Relaxed point defects in Cu2SiS3 (Imm2)

Each is one defect in a periodic cell, named by the atoms that it adds and removes. Nearby atoms may have rearranged, and its site needn't be the most stable one. Unless it was free, the lattice is the bulk crystal's, which may come from another functional.

One interstitial H atom (Cu18HS27Si9, charge +1), loosely relaxed in r2SCAN:
55
Lattice="10.9022 0 0 0 10.9177 0 5.4511 5.4589 7.9106" pbc="T T T"
Cu 7.272 3.685 0.011
Cu 0.017 7.241 0.007
Cu 3.642 7.24 0.009
Cu 7.28 7.241 0.01
Si 10.874 10.809 0.048
Si 3.617 10.899 0.155
Si 7.232 10.906 0.18
S 10.745 1.778 1.123
S 3.606 1.802 1.207
S 7.237 1.76 1.286
S 3.64 9.133 1.27
S 7.266 9.123 1.276
S 10.904 9.131 1.278
S 3.61 5.441 1.454
S 7.239 5.444 1.453
S 10.885 5.45 1.45
H 11.988 1.65 1.732
Cu 5.473 9.142 2.632
Cu 9.099 9.143 2.629
Cu 1.849 9.175 2.612
Cu 5.394 12.704 2.637
Cu 9.074 12.699 2.652
Si 5.442 5.467 2.799
Si 9.068 5.469 2.79
Si 12.717 5.507 2.788
Cu 2.467 12.804 3.089
S 5.45 3.674 3.899
S 9.076 3.674 3.886
S 5.444 7.23 3.911
S 9.09 7.23 3.906
S 12.721 7.268 3.9
S 12.653 3.765 3.973
S 5.429 10.895 4.092
S 9.076 10.902 4.088
S 12.738 10.898 4.108
Cu 3.64 3.623 5.221
Cu 7.289 3.655 5.238
Cu 10.843 3.696 5.305
Cu 3.649 7.241 5.274
Cu 7.29 7.252 5.257
Cu 10.929 7.261 5.264
Si 7.264 10.928 5.426
Si 10.893 10.941 5.449
Si 14.553 10.896 5.464
S 7.28 9.135 6.522
S 10.918 9.145 6.531
S 7.264 12.687 6.545
S 14.52 9.111 6.56
S 10.896 12.701 6.559
S 14.532 12.675 6.558
S 7.241 5.428 6.687
S 14.492 5.42 6.703
S 10.861 5.466 6.729
Cu 5.47 9.222 7.84
Cu 9.114 9.196 7.857

One interstitial H atom (Cu18HS27Si9, charge -1), loosely relaxed in r2SCAN:
55
Lattice="10.9022 0 0 0 10.9177 0 5.4511 5.4589 7.9106" pbc="T T T"
Cu 3.729 3.687 0.033
Cu 7.29 3.692 0.015
Cu 10.886 3.687 0.028
Cu 3.771 7.255 0.023
Cu 7.292 7.257 0.016
Cu 10.814 7.252 0.019
Si 3.659 10.913 0.222
Si 7.27 10.914 0.197
Si 10.894 10.911 0.227
H 1.82 6.5 1.241
S 3.675 1.77 1.316
S 7.274 1.77 1.302
S 10.888 1.77 1.317
S 3.657 9.128 1.324
S 7.278 9.129 1.315
S 10.913 9.123 1.326
S 3.94 5.428 1.493
S 7.267 5.439 1.508
S 10.607 5.421 1.48
Si 1.851 5.733 2.524
Cu 1.852 1.918 2.643
Cu 5.49 9.105 2.698
Cu 9.111 9.108 2.69
Cu 12.762 9.185 2.703
Cu 5.501 12.718 2.711
Cu 9.095 12.713 2.697
Si 5.548 5.422 2.876
Si 9.017 5.421 2.857
S 12.743 3.889 3.721
S 5.508 3.654 4.019
S 9.057 3.655 4.004
S 5.499 7.199 3.997
S 9.063 7.199 3.98
S 12.739 7.287 3.957
S 5.46 10.892 4.143
S 9.058 10.894 4.141
S 12.713 10.985 4.08
Cu 3.575 3.761 5.178
Cu 11.025 3.763 5.157
Cu 10.93 7.229 5.303
Cu 14.566 7.23 5.32
Cu 7.312 7.274 5.397
Si 14.528 10.944 5.449
Si 10.923 10.951 5.444
Cu 7.307 14.591 5.406
Si 7.276 10.924 5.524
S 10.938 9.157 6.531
S 14.526 9.154 6.544
S 14.506 12.744 6.5
S 10.947 12.753 6.493
S 7.288 9.157 6.663
S 7.273 12.671 6.654
S 10.905 5.438 6.756
S 14.514 5.434 6.766
S 7.262 5.451 6.81

One interstitial H atom (Cu18HS27Si9, atomic moments summing to 0.5 μB), loosely relaxed in r2SCAN:
55
Lattice="10.9022 0 0 0 10.9177 0 5.4511 5.4589 7.9106" pbc="T T T"
Cu 7.274 3.676 0.022
Cu 0.017 7.251 0.017
Cu 3.642 7.251 0.018
Cu 7.278 7.252 0.023
Si 3.644 10.9 0.092
Si 7.217 10.907 0.127
S 10.733 1.733 1.098
S 3.617 1.788 1.21
S 7.231 1.748 1.293
S 3.649 9.149 1.269
S 7.254 9.137 1.284
S 10.904 9.154 1.258
S 3.616 5.442 1.463
S 7.237 5.444 1.465
S 10.884 5.444 1.453
H 11.991 1.599 1.676
Cu 5.468 9.144 2.645
Cu 1.848 9.185 2.595
Cu 9.107 9.157 2.613
Cu 9.077 12.693 2.648
Cu 5.39 12.701 2.651
Si 5.441 5.464 2.823
Si 9.068 5.465 2.802
Si 12.714 5.501 2.791
Cu 2.464 12.788 3.076
S 5.447 3.676 3.924
S 9.076 3.67 3.893
S 5.441 7.227 3.932
S 9.093 7.235 3.899
S 12.72 7.269 3.886
S 12.649 3.751 3.961
S 5.427 10.892 4.103
S 9.073 10.9 4.091
S 12.734 10.892 4.11
Cu 3.624 3.638 5.24
Cu 7.294 3.683 5.267
Cu 10.848 3.71 5.316
Cu 14.536 7.241 5.282
Cu 7.3 7.252 5.264
Cu 10.934 7.271 5.258
Si 7.262 10.932 5.434
Si 10.888 10.946 5.449
Si 14.548 10.9 5.47
S 7.285 9.138 6.529
S 10.921 9.15 6.534
S 14.524 9.115 6.569
S 7.263 12.692 6.55
S 10.895 12.704 6.563
S 14.529 12.677 6.566
S 7.307 5.447 6.718
S 14.418 5.43 6.72
S 10.882 5.483 6.74
Si 5.418 16.246 7.831
Cu 5.481 9.195 7.856
Cu 9.123 9.185 7.87
